Relaxed point defects in ZnSe (F-43m)

Each is one defect in a periodic cell, named by the atoms that it adds and removes. Nearby atoms may have rearranged, and its site needn't be the most stable one. Unless it was free, the lattice is the bulk crystal's, which may come from another functional.

One Se vacancy (Se26Zn27, charge +2), relaxed in r2SCAN:
53
Lattice="-8.499 0 8.499 0 8.499 8.499 -8.499 8.499 0" pbc="T T T"
Zn -5.66 2.836 2.832
Zn -0.324 3.166 3.153
Zn -5.329 8.169 3.162
Se -4.246 4.244 4.249
Se -7.119 7.069 4.247
Se -9.916 9.87 4.249
Zn -11.333 5.675 5.659
Zn -5.672 5.668 5.659
Zn -8.481 8.515 5.712
Zn -11.328 11.324 5.659
Zn -5.676 11.323 5.715
Se -7.125 4.25 7.064
Se -9.92 7.08 7.073
Se -4.246 7.071 7.077
Se -12.74 9.875 7.07
Se -7.076 9.909 7.097
Se -9.916 12.743 7.078
Zn -5.332 3.173 8.157
Zn -0.338 8.169 8.155
Zn -8.487 5.721 8.499
Zn -11.283 8.517 8.507
Zn -5.663 8.494 8.492
Zn -8.503 11.334 8.489
Zn -2.886 11.324 8.503
Zn -5.684 14.117 8.509
Zn -11.331 14.166 8.503
Se -9.922 4.253 9.864
Se -12.741 7.068 9.872
Se -7.081 7.089 9.911
Se -9.897 9.907 9.913
Se -4.265 9.91 9.907
Se -7.08 12.72 9.91
Se -9.916 15.568 9.95
Se -12.736 12.748 9.954
Zn -11.331 5.666 11.321
Zn -5.673 5.722 11.316
Zn -8.5 8.495 11.329
Zn -2.883 8.517 11.31
Zn -11.277 11.321 11.314
Zn -8.481 14.114 11.309
Se -9.915 7.073 12.746
Se -7.083 9.909 12.726
Se -9.918 12.752 12.746
Se -12.743 15.58 12.748
Se -12.737 9.954 12.754
Se -15.534 12.751 12.755
Zn -5.68 8.518 14.11
Zn -8.487 11.323 14.102
Zn -11.332 8.501 14.16
Zn -16.992 14.165 14.161
Se -9.924 9.957 15.564
Se -12.744 12.754 15.574
Se -15.543 15.569 15.572

One Se vacancy (Se26Zn27, charge -2), loosely relaxed in r2SCAN:
53
Lattice="-8.499 0 8.499 0 8.499 8.499 -8.499 8.499 0" pbc="T T T"
Zn -8.533 5.761 2.785
Zn -11.26 8.485 2.791
Zn -6.062 8.971 2.95
Se -4.231 4.242 4.23
Se -9.875 9.905 4.22
Se -7.094 7.061 4.283
Zn -11.336 5.684 5.662
Zn -5.665 5.654 5.666
Zn -8.546 8.464 5.676
Zn -2.826 8.486 5.665
Zn -11.327 11.303 5.655
Se -7.104 4.241 7.059
Se -9.947 7.065 7.14
Se -4.24 7.059 7.094
Se -12.787 9.911 7.095
Se -7.085 9.913 7.073
Se -9.926 12.744 7.087
Zn -8.067 0.554 8.398
Zn -6.337 2.279 8.484
Zn -11.245 2.886 8.531
Zn -8.535 5.596 8.528
Zn -14.14 5.764 8.535
Zn -11.413 8.488 8.534
Zn -5.667 8.506 8.492
Zn -8.499 11.337 8.499
Zn -11.341 14.159 8.581
Se -12.895 12.618 9.799
Se -9.806 15.706 9.797
Se -7.081 7.069 9.909
Se -9.934 9.918 9.916
Se -4.233 9.916 9.904
Se -7.084 12.768 9.91
Se -9.769 4.117 10.022
Se -12.855 7.199 10.029
Zn -11.312 5.656 11.239
Zn -8.499 8.506 11.321
Zn -16.277 10.689 11.301
Zn -5.666 11.339 11.315
Zn -11.424 11.379 11.289
Zn -14.14 14.094 11.294
Se -9.915 7.06 12.729
Se -7.078 9.914 12.743
Se -15.567 12.721 12.742
Se -9.949 12.79 12.674
Se -12.725 15.561 12.684
Se -12.708 9.939 12.815
Zn -8.547 11.392 14.117
Zn -14.125 16.964 14.142
Zn -14.121 11.393 14.192
Zn -16.983 14.156 14.151
Se -9.943 9.945 15.516
Se -12.723 12.791 15.646
Se -15.576 15.587 15.559

One Se vacancy (Se26Zn27, charge -3, atomic moments summing to 0.5 μB), loosely relaxed in r2SCAN:
53
Lattice="-8.499 0 8.499 0 8.499 8.499 -8.499 8.499 0" pbc="T T T"
Zn -5.656 2.839 2.826
Zn -8.532 5.723 2.827
Zn -11.229 8.516 2.828
Se -4.226 4.245 4.236
Se -9.821 9.964 4.185
Se -7.096 7.043 4.287
Zn -8.543 8.489 5.635
Zn -8.538 2.865 5.675
Zn -11.331 5.68 5.664
Zn -5.668 5.658 5.67
Zn -14.125 8.488 5.687
Zn -11.335 11.264 5.661
Se -7.099 4.254 7.069
Se -9.948 7.095 7.119
Se -4.23 7.077 7.086
Se -7.082 9.916 7.072
Se -12.848 9.964 7.143
Se -9.934 12.743 7.081
Zn -11.203 2.867 8.513
Zn -8.541 5.616 8.51
Zn -14.13 5.72 8.496
Zn -11.437 8.513 8.498
Zn -5.656 8.506 8.492
Zn -8.511 11.336 8.495
Zn -16.528 8.867 8.614
Zn -11.337 14.171 8.587
Zn -6.6 2.364 8.707
Se -12.852 12.681 9.822
Se -9.814 15.672 9.84
Se -7.08 7.078 9.913
Se -9.945 9.917 9.916
Se -4.218 9.918 9.907
Se -7.083 12.754 9.911
Se -9.794 4.167 10.004
Se -12.849 7.169 9.985
Zn -16.056 10.843 11.069
Zn -11.321 5.664 11.219
Zn -14.631 8.854 11.208
Zn -8.509 8.504 11.328
Zn -11.451 11.37 11.311
Zn -14.121 14.119 11.315
Se -9.935 7.074 12.731
Se -12.773 9.887 12.747
Se -7.079 9.913 12.747
Se -15.561 12.744 12.743
Se -9.95 12.747 12.707
Se -12.713 15.595 12.711
Zn -8.496 5.655 14.137
Zn -14.121 11.367 14.144
Zn -11.331 8.571 14.159
Se -15.567 15.539 15.538
Se -9.88 9.882 15.576
Se -12.706 12.744 15.619

One Zn vacancy (Se27Zn26, charge -2), relaxed in r2SCAN:
53
Lattice="-8.499 0 8.499 0 8.499 8.499 -8.499 8.499 0" pbc="T T T"
Se -4.253 4.254 4.248
Se -7.089 7.079 4.231
Se -9.925 9.918 4.237
Zn -8.504 8.505 5.638
Zn -5.679 5.69 5.667
Zn -11.327 11.339 5.67
Se -7.078 4.24 7.076
Se -9.917 7.078 7.082
Se -4.24 7.076 7.086
Se -12.759 9.916 7.073
Se -7.087 9.91 7.084
Se -9.92 12.762 7.081
Zn -8.502 5.647 8.498
Zn -11.36 8.505 8.495
Zn -5.647 8.505 8.5
Zn -8.502 11.364 8.498
Zn -14.232 11.277 8.566
Zn -11.295 14.213 8.577
Se -15.67 9.839 9.828
Se -9.924 4.243 9.922
Se -12.766 7.078 9.911
Se -7.085 7.077 9.918
Se -9.915 9.91 9.913
Se -4.245 9.918 9.923
Se -12.759 12.727 9.908
Se -7.086 12.766 9.914
Se -9.877 15.633 9.868
Zn -11.33 5.693 11.326
Zn -14.229 8.586 11.267
Zn -16.93 11.28 11.264
Zn -11.348 11.34 11.347
Zn -5.682 11.34 11.322
Zn -14.16 14.149 11.338
Zn -8.587 14.217 11.288
Zn -11.294 16.933 11.285
Zn -8.501 8.505 11.357
Se -15.591 12.73 12.74
Se -12.75 15.574 12.747
Se -9.915 7.078 12.765
Se -12.749 9.892 12.752
Se -7.077 9.915 12.76
Se -9.909 12.728 12.76
Zn -14.153 11.342 14.15
Zn -11.273 8.583 14.234
Zn -8.574 11.273 14.233
Zn -16.923 14.215 14.206
Zn -11.343 14.15 14.156
Zn -14.211 16.929 14.206
Se -12.74 12.729 15.59
Se -15.631 15.634 15.624
Se -9.825 9.828 15.677
Zn -11.268 11.276 16.925
Zn -14.212 14.217 16.914

One Zn vacancy (Se27Zn26, charge -1, atomic moments summing to 0.7 μB), relaxed in r2SCAN:
53
Lattice="-8.499 0 8.499 0 8.499 8.499 -8.499 8.499 0" pbc="T T T"
Zn -5.675 2.845 2.829
Se -4.253 4.251 4.248
Se -7.084 7.08 4.239
Se -9.915 9.923 4.241
Zn -8.501 8.504 5.646
Zn -2.835 2.845 5.665
Zn -5.679 5.685 5.669
Se -7.083 4.236 7.081
Se -9.918 7.081 7.082
Se -4.248 7.08 7.078
Se -12.758 9.922 7.084
Se -7.083 9.915 7.078
Se -9.919 12.753 7.08
Zn -8.502 5.653 8.497
Zn -11.353 8.504 8.499
Zn -5.655 8.504 8.496
Zn -8.503 11.351 8.497
Zn -11.318 14.2 8.538
Zn -14.242 11.286 8.571
Se -15.676 9.815 9.822
Se -9.919 4.238 9.917
Se -12.759 7.081 9.917
Se -7.084 7.079 9.917
Se -9.921 9.914 9.918
Se -4.248 9.923 9.911
Se -12.762 12.733 9.913
Se -7.085 12.753 9.915
Se -9.909 15.588 9.901
Zn -11.33 5.686 11.324
Zn -8.504 8.503 11.347
Zn -2.804 8.497 11.294
Zn -14.226 8.585 11.273
Zn -16.925 11.287 11.256
Zn -11.351 11.339 11.349
Zn -14.164 14.164 11.335
Zn -8.549 14.199 11.311
Se -15.585 12.733 12.738
Se -12.749 15.587 12.749
Se -9.921 7.08 12.755
Se -12.748 9.89 12.751
Se -7.089 9.921 12.755
Se -9.914 12.73 12.763
Zn -14.15 11.34 14.148
Zn -5.705 8.494 14.197
Zn -11.273 8.583 14.227
Zn -8.579 11.28 14.242
Zn -16.958 14.201 14.182
Zn -11.338 14.162 14.161
Se -12.737 12.731 15.587
Se -15.598 15.589 15.593
Se -9.817 9.803 15.684
Zn -11.258 11.282 16.922
Zn -14.189 14.2 16.954

One interstitial Se atom (Se28Zn27, charge -2), loosely relaxed in r2SCAN:
55
Lattice="-8.499 0 8.499 0 8.499 8.499 -8.499 8.499 0" pbc="T T T"
Zn -2.843 2.84 0.066
Zn -5.719 5.71 0.095
Zn -2.825 0.09 2.829
Zn -5.688 2.844 2.844
Zn -0.067 2.838 2.845
Zn -8.431 5.715 2.809
Zn -5.701 8.446 2.83
Se -4.267 4.259 4.268
Se -7.101 7.098 4.28
Se -9.92 9.921 4.282
Zn -5.707 0.084 5.709
Zn -8.463 2.837 5.685
Zn -2.847 2.846 5.689
Zn -5.691 5.688 5.694
Zn -0.095 5.705 5.716
Zn -8.518 8.505 5.703
Zn -2.834 8.45 5.695
Se -7.105 4.261 7.108
Se -9.95 7.059 7.078
Se -4.275 7.097 7.107
Se -12.749 9.915 7.109
Se -7.086 9.917 7.092
Se -9.922 12.736 7.111
Zn -2.809 5.712 8.441
Zn -8.517 0.045 8.508
Zn -5.691 2.83 8.461
Zn -8.509 5.702 8.519
Zn -11.326 8.502 8.509
Zn -5.704 8.501 8.526
Zn -8.51 11.314 8.512
Se -12.73 12.763 9.621
Se -9.922 4.265 9.926
Se -12.751 7.096 9.926
Se -15.594 9.929 9.939
Se -9.93 9.914 9.937
Se -4.277 9.92 9.923
Se -7.106 12.737 9.922
Se -9.918 15.609 9.923
Se -7.061 7.048 9.969
Zn -11.342 5.688 11.34
Zn -8.502 8.499 11.327
Zn -11.368 11.399 11.363
Zn -14.099 14.129 11.423
Se -9.615 12.774 12.728
Se -9.923 7.095 12.753
Se -12.765 9.609 12.757
Se -7.104 9.916 12.753
Se -12.745 12.72 12.772
Se -15.893 12.768 12.799
Se -12.761 15.896 12.771
Zn -11.407 14.148 14.116
Zn -14.151 11.405 14.155
Se -9.941 9.935 15.586
Se -15.608 15.601 15.608
Se -12.796 12.776 15.904

One interstitial Se atom (Se28Zn27, charge -1, atomic moments summing to 0.7 μB), loosely relaxed in r2SCAN:
55
Lattice="-8.499 0 8.499 0 8.499 8.499 -8.499 8.499 0" pbc="T T T"
Zn -2.845 2.844 0.038
Zn -5.737 5.708 0.071
Zn -2.807 0.128 2.81
Zn -5.684 2.848 2.845
Zn -0.038 2.842 2.845
Zn -8.456 5.709 2.791
Zn -2.842 5.674 2.842
Zn -5.711 8.418 2.822
Se -4.264 4.254 4.265
Se -7.112 7.072 4.28
Se -9.906 9.939 4.283
Zn -5.72 0.128 5.721
Zn -8.495 2.844 5.682
Zn -2.846 2.849 5.685
Zn -5.686 5.673 5.688
Zn -0.065 5.7 5.73
Zn -2.826 8.423 5.706
Zn -8.524 8.5 5.689
Zn -5.663 11.297 5.665
Se -7.103 4.251 7.105
Se -9.939 7.064 7.089
Se -4.276 7.073 7.116
Se -12.745 9.938 7.123
Se -7.099 9.893 7.107
Se -9.921 12.74 7.107
Zn -8.516 0.051 8.509
Zn -5.687 2.839 8.493
Zn -8.508 5.682 8.519
Zn -2.796 5.703 8.462
Zn -11.339 8.498 8.504
Zn -5.688 8.496 8.532
Zn -8.512 11.328 8.513
Se -12.706 12.753 9.711
Se -9.923 4.253 9.927
Se -12.751 7.073 9.916
Se -15.586 9.924 9.945
Se -9.918 9.893 9.926
Se -4.279 9.939 9.91
Se -7.103 12.741 9.924
Se -9.92 15.619 9.921
Se -7.072 7.055 9.957
Zn -8.499 8.494 11.34
Zn -11.363 11.296 11.359
Zn -14.099 14.225 11.424
Se -7.12 9.939 12.748
Se -9.703 12.764 12.701
Se -9.913 7.072 12.754
Se -12.767 9.624 12.759
Se -15.809 12.752 12.821
Se -12.742 12.776 12.781
Se -12.761 15.949 12.767
Zn -11.414 14.249 14.121
Se -9.947 9.93 15.581
Se -15.606 15.617 15.604
Se -12.825 12.761 15.828

Zn in place of one Se atom (Se26Zn28, charge +4), relaxed in r2SCAN:
54
Lattice="-8.499 0 8.499 0 8.499 8.499 -8.499 8.499 0" pbc="T T T"
Zn -0.296 3.281 3.122
Zn -8.758 8.24 3.094
Zn -5.214 8.203 3.136
Se -4.227 4.267 4.196
Se -7.052 7.075 4.248
Se -9.915 9.937 4.25
Zn -11.311 5.694 5.642
Zn -2.966 2.977 5.797
Zn -5.526 5.557 5.781
Zn -8.463 8.56 5.91
Se -7.112 4.257 7.061
Se -9.915 7.079 7.081
Se -4.221 7.138 7.055
Se -12.736 9.871 7.073
Se -7.018 9.973 7.109
Se -9.866 12.765 7.062
Zn -0.305 8.205 8.048
Zn -5.359 3.139 8.192
Zn -2.955 5.554 8.361
Zn -8.458 5.74 8.502
Zn -11.26 8.538 8.513
Zn -5.671 8.504 8.502
Zn -8.498 11.331 8.502
Se -9.919 4.279 9.831
Se -12.718 7.076 9.845
Se -4.273 9.974 9.849
Se -7.065 7.109 9.901
Se -9.875 9.918 9.905
Se -7.024 12.715 9.859
Se -9.912 15.572 9.887
Se -12.727 12.753 9.951
Zn -11.286 5.712 11.288
Zn -5.672 5.737 11.293
Zn -8.484 8.507 11.317
Zn -3.078 8.556 11.29
Zn -11.249 11.327 11.29
Zn -5.669 11.329 11.328
Zn -8.451 13.932 11.281
Se -9.896 7.095 12.731
Se -7.069 9.918 12.711
Se -12.708 9.993 12.744
Se -9.911 12.753 12.747
Se -12.745 15.579 12.748
Se -15.504 12.774 12.751
Zn -8.458 5.71 14.119
Zn -11.282 8.549 14.114
Zn -5.68 8.536 14.093
Zn -8.454 11.329 14.081
Zn -14.131 11.364 14.194
Se -9.908 9.994 15.539
Se -12.717 12.789 15.549
Se -15.514 15.576 15.55
Zn -11.362 11.365 16.957
Zn -14.147 14.142 16.975

Zn in place of one Se atom (Se26Zn28, charge -2), relaxed in r2SCAN:
54
Lattice="-8.499 0 8.499 0 8.499 8.499 -8.499 8.499 0" pbc="T T T"
Zn -2.832 5.621 2.812
Zn -8.504 5.7 2.818
Zn -11.205 8.526 2.82
Zn -5.726 8.57 2.927
Se -9.769 9.996 4.119
Se -4.221 4.185 4.267
Se -7.076 6.994 4.317
Zn -8.514 8.522 5.583
Zn -5.646 5.616 5.668
Zn -11.328 5.684 5.666
Zn -14.149 8.523 5.745
Zn -2.829 8.48 5.667
Zn -11.334 11.163 5.662
Zn -8.523 14.112 5.652
Se -7.16 4.301 7.036
Se -4.245 7.04 7.085
Se -9.969 7.172 7.066
Se -7.073 9.9 7.072
Se -9.94 12.679 7.061
Se -12.893 9.997 7.21
Zn -8.431 0.051 8.403
Zn -8.574 5.73 8.445
Zn -11.278 2.822 8.489
Zn -14.155 5.7 8.511
Zn -11.457 8.528 8.508
Zn -5.652 8.495 8.494
Zn -8.502 11.32 8.498
Zn -11.335 14.116 8.506
Zn -6.272 3.141 8.969
Se -9.89 4.26 9.902
Se -7.076 7.069 9.917
Zn -15.581 9.56 9.91
Se -9.938 9.901 9.921
Se -4.222 9.901 9.912
Se -7.08 12.73 9.914
Se -12.763 12.76 9.933
Se -9.924 15.533 9.855
Se -12.742 7.042 9.975
Zn -7.886 3.137 10.864
Zn -8.508 8.495 11.333
Zn -11.375 11.325 11.346
Zn -5.661 11.322 11.331
Zn -14.081 14.233 11.387
Se -9.919 7.042 12.74
Se -9.933 12.752 12.728
Se -12.697 9.894 12.813
Se -7.086 9.899 12.758
Se -15.493 12.799 12.799
Se -12.686 15.672 12.769
Zn -14.112 11.326 14.178
Zn -8.543 11.323 14.158
Se -9.953 9.888 15.523
Se -15.582 15.482 15.503
Se -12.717 12.752 15.609

Zn in place of one Se atom (Se26Zn28, charge -4), loosely relaxed in r2SCAN:
54
Lattice="-8.499 0 8.499 0 8.499 8.499 -8.499 8.499 0" pbc="T T T"
Zn -7.927 8.238 0.58
Zn -5.64 2.843 2.862
Zn -8.506 5.668 2.942
Zn -11.285 8.457 2.869
Zn -8.189 10.958 2.906
Se -4.27 4.319 4.237
Se -7.082 7.185 4.154
Se -9.961 9.872 4.343
Zn -2.86 2.886 5.628
Zn -5.815 5.771 5.615
Zn -11.29 5.6 5.706
Zn -8.498 8.41 5.661
Zn -14.125 8.453 5.718
Zn -8.443 2.809 5.839
Se -4.251 7.137 7.02
Se -12.627 9.858 7.027
Se -6.934 4.234 7.113
Se -9.847 6.975 7.142
Se -7.086 9.906 7.087
Se -9.922 12.771 7.071
Zn -14.055 5.663 8.49
Zn -2.874 5.727 8.462
Zn -11.319 8.4 8.502
Zn -5.639 8.489 8.496
Zn -8.499 11.351 8.497
Zn -11.168 2.811 8.55
Zn -8.443 5.491 8.555
Zn -14.017 10.921 8.84
Zn -7.86 2.106 9.074
Se -7.06 7.058 9.938
Se -12.829 7.172 9.909
Se -9.9 9.903 9.915
Se -7.07 12.744 9.929
Se -12.677 12.779 9.907
Se -4.221 9.888 9.952
Se -9.953 15.482 9.962
Se -9.903 4.247 10.062
Zn -14.877 9.405 10.631
Zn -11.388 5.771 11.208
Zn -14.15 14.093 11.343
Zn -8.496 8.487 11.365
Zn -11.383 11.316 11.386
Se -12.942 9.875 12.549
Se -9.97 7.137 12.754
Se -7.042 9.887 12.786
Se -9.872 12.646 12.815
Se -15.598 12.772 12.797
Se -12.719 15.51 12.775
Zn -8.519 5.724 14.121
Zn -11.392 8.815 14.111
Zn -14.119 11.316 14.098
Se -15.534 15.482 15.549
Se -12.686 12.644 15.614
Se -9.808 9.822 15.693

Zn in place of one Se atom (Se26Zn28, charge +3, atomic moments summing to 0.5 μB), relaxed in r2SCAN:
54
Lattice="-8.499 0 8.499 0 8.499 8.499 -8.499 8.499 0" pbc="T T T"
Zn -8.233 8.816 2.559
Zn -0.197 3.07 3.028
Zn -5.333 8.261 3.077
Se -4.239 4.262 4.213
Se -7.142 7.109 4.224
Se -9.935 9.86 4.268
Zn -2.888 2.925 5.718
Zn -11.341 5.672 5.67
Zn -5.578 5.653 5.693
Zn -5.666 11.337 5.708
Zn -8.511 8.512 5.823
Se -7.102 4.286 7.036
Se -9.936 7.058 7.104
Se -4.228 7.131 7.063
Se -12.732 9.882 7.065
Se -7.067 9.925 7.102
Se -9.882 12.759 7.075
Zn -5.347 3.166 8.178
Zn -0.244 8.261 8.175
Zn -2.867 5.647 8.414
Zn -8.474 5.713 8.512
Zn -11.287 8.524 8.522
Zn -5.674 8.507 8.507
Zn -8.499 11.328 8.505
Zn -2.875 11.339 8.496
Zn -5.67 14.126 8.502
Se -9.907 4.238 9.865
Se -12.73 7.058 9.874
Se -7.076 7.095 9.909
Se -9.892 9.912 9.913
Se -4.266 9.927 9.9
Se -7.071 12.726 9.905
Se -12.708 12.78 9.94
Se -9.898 15.6 9.976
Zn -11.289 5.677 11.316
Zn -5.688 5.711 11.308
Zn -8.491 8.502 11.323
Zn -2.995 8.508 11.343
Zn -11.277 11.322 11.302
Zn -5.673 11.328 11.329
Zn -8.499 14.02 11.329
Se -9.9 7.081 12.736
Se -7.079 9.912 12.723
Se -15.534 12.734 12.744
Se -12.725 9.97 12.757
Se -9.934 12.737 12.768
Se -12.775 15.556 12.77
Zn -8.486 5.675 14.126
Zn -11.29 8.52 14.13
Zn -5.695 8.523 14.119
Zn -8.467 11.324 14.107
Se -9.916 9.974 15.563
Se -12.745 12.753 15.578
Se -15.541 15.556 15.568

Zn in place of one Se atom (Se26Zn28, charge -3, atomic moments summing to 0.6 μB), loosely relaxed in r2SCAN:
54
Lattice="-8.499 0 8.499 0 8.499 8.499 -8.499 8.499 0" pbc="T T T"
Zn -7.946 8.123 0.545
Zn -5.639 2.827 2.859
Zn -8.498 5.644 2.942
Zn -11.244 8.494 2.863
Se -4.254 4.284 4.244
Se -7.073 7.155 4.165
Se -9.865 9.931 4.279
Zn -2.857 2.828 5.643
Zn -5.772 5.743 5.609
Zn -8.474 8.434 5.648
Zn -11.285 5.625 5.71
Zn -8.472 2.791 5.813
Zn -14.129 8.492 5.757
Se -4.257 7.11 7.026
Se -6.973 4.238 7.112
Se -9.86 7.034 7.13
Se -12.711 9.925 7.139
Se -7.065 9.906 7.087
Se -9.922 12.733 7.076
Zn -2.868 5.699 8.444
Zn -11.185 2.79 8.516
Zn -14.046 5.642 8.498
Zn -8.457 5.56 8.536
Zn -11.337 8.427 8.524
Zn -5.63 8.49 8.499
Zn -8.483 11.335 8.51
Zn -14.169 11.17 8.897
Zn -7.978 1.983 8.993
Se -12.82 7.149 9.925
Se -7.051 7.069 9.943
Se -9.903 9.905 9.932
Se -4.205 9.889 9.945
Se -7.059 12.735 9.934
Se -9.881 4.232 10.019
Se -12.675 12.797 9.963
Se -9.957 15.451 9.965
Zn -14.89 9.27 10.639
Zn -11.38 5.736 11.233
Zn -16.595 11.171 11.318
Zn -8.492 8.489 11.367
Zn -11.373 11.291 11.415
Zn -14.113 14.182 11.381
Se -12.948 9.842 12.545
Se -9.965 7.109 12.74
Se -7.046 9.886 12.794
Se -9.883 12.658 12.821
Se -15.535 12.802 12.816
Se -12.686 15.587 12.808
Zn -8.55 5.697 14.131
Zn -11.425 8.732 14.071
Zn -14.085 11.293 14.114
Se -15.525 15.445 15.539
Se -9.868 9.793 15.623
Se -12.675 12.656 15.606

Se in place of one Zn atom (Se65Zn63, charge +2), relaxed in r2SCAN:
128
Lattice="-11.3321 0 11.3321 0 11.3321 11.3321 -11.3321 11.3321 0" pbc="T T T"
Zn -5.664 5.659 0.017
Zn -8.437 8.434 0.038
Zn -2.917 2.906 0.105
Zn -8.493 5.667 2.839
Zn -5.654 8.486 2.843
Zn -2.925 0.057 2.924
Zn -5.694 2.863 2.853
Zn -0.093 2.906 2.918
Zn -2.856 5.692 2.853
Zn -11.297 8.434 2.896
Zn -8.441 11.243 2.892
Se -7.085 7.086 4.247
Se -4.256 4.257 4.253
Se -9.929 9.91 4.267
Se -12.762 12.746 4.28
Zn -8.478 2.863 5.638
Zn -2.848 8.483 5.646
Zn -5.667 0.021 5.666
Zn -2.855 2.862 5.69
Zn -11.315 5.659 5.669
Zn -5.668 5.68 5.664
Zn -0.018 5.66 5.664
Zn -14.165 8.494 5.692
Zn -8.49 8.486 5.679
Zn -11.335 11.333 5.706
Zn -5.666 11.307 5.667
Zn -8.504 14.151 5.685
Se -7.078 4.258 7.076
Se -9.921 7.083 7.085
Se -4.25 7.085 7.082
Se -12.753 9.911 7.091
Se -7.091 9.915 7.087
Se -15.579 12.75 7.084
Se -9.918 12.747 7.093
Se -12.749 15.582 7.09
Zn -8.408 0.06 8.407
Zn -11.228 2.906 8.416
Zn -0.043 8.429 8.43
Zn -2.897 11.228 8.435
Zn -5.641 2.862 8.476
Zn -14.156 5.67 8.509
Zn -8.478 5.692 8.476
Zn -2.843 5.665 8.488
Zn -16.973 8.495 8.5
Zn -11.329 8.506 8.504
Zn -5.686 8.483 8.484
Zn -14.161 11.341 8.503
Zn -8.509 11.327 8.506
Zn -5.682 14.149 8.507
Zn -11.34 14.162 8.506
Zn -8.499 16.966 8.499
Se -9.912 4.275 9.915
Se -12.752 7.085 9.912
Se -7.086 7.082 9.92
Se -15.573 9.911 9.911
Se -9.918 9.913 9.917
Se -4.273 9.906 9.926
Se -18.384 12.747 9.902
Se -12.748 12.745 9.917
Se -7.095 12.747 9.917
Se -15.574 15.582 9.915
Se -9.918 15.573 9.916
Se -12.746 18.408 9.918
Zn -8.412 2.908 11.238
Se -11.332 0.021 11.331
Zn -11.333 5.71 11.332
Zn -5.668 5.66 11.314
Zn -2.902 8.429 11.29
Zn -14.16 8.506 11.335
Zn -8.506 8.505 11.327
Zn -16.958 11.333 11.329
Zn -11.333 11.333 11.331
Zn -5.709 11.332 11.333
Zn -14.158 14.163 11.324
Zn -8.51 14.162 11.338
Zn -11.334 16.972 11.331
Se -15.58 7.084 12.743
Se -18.397 9.911 12.736
Se -12.747 9.913 12.746
Se -15.572 12.748 12.746
Se -9.918 12.745 12.747
Se -12.748 15.573 12.746
Se -7.093 15.582 12.747
Se -9.923 18.41 12.743
Se -12.749 4.275 12.753
Se -9.913 7.085 12.752
Se -7.092 9.91 12.752
Se -4.283 12.744 12.762
Se -21.201 12.83 12.794
Se -18.409 15.573 12.759
Se -15.597 18.391 12.769
Se -12.882 21.16 12.872
Zn -8.507 5.673 14.157
Zn -11.337 8.505 14.158
Zn -5.692 8.495 14.164
Zn -14.158 11.327 14.155
Zn -8.505 11.34 14.159
Zn -16.979 14.152 14.16
Zn -11.327 14.162 14.155
Zn -14.165 16.966 14.165
Se -12.745 7.082 15.578
Se -15.577 9.915 15.574
Se -9.912 9.91 15.572
Se -18.418 12.744 15.579
Se -12.747 12.747 15.57
Se -7.086 12.749 15.578
Se -21.238 15.573 15.587
Se -15.583 15.563 15.588
Se -9.918 15.582 15.571
Se -18.417 18.394 15.579
Se -12.768 18.392 15.597
Se -15.603 21.219 15.603
Zn -8.5 8.495 16.972
Zn -11.331 11.332 16.955
Zn -14.158 14.149 16.982
Zn -16.998 16.987 16.999
Se -12.739 9.907 18.391
Se -15.574 12.742 18.422
Se -9.902 12.745 18.381
Se -18.409 15.563 18.413
Se -12.755 15.568 18.416
Se -21.227 18.391 18.4
Se -15.578 18.392 18.42
Se -18.394 21.22 18.394
Se -21.125 21.161 21.115
Se -12.781 12.808 21.216
Se -15.581 15.568 21.242
Se -18.401 18.392 21.229
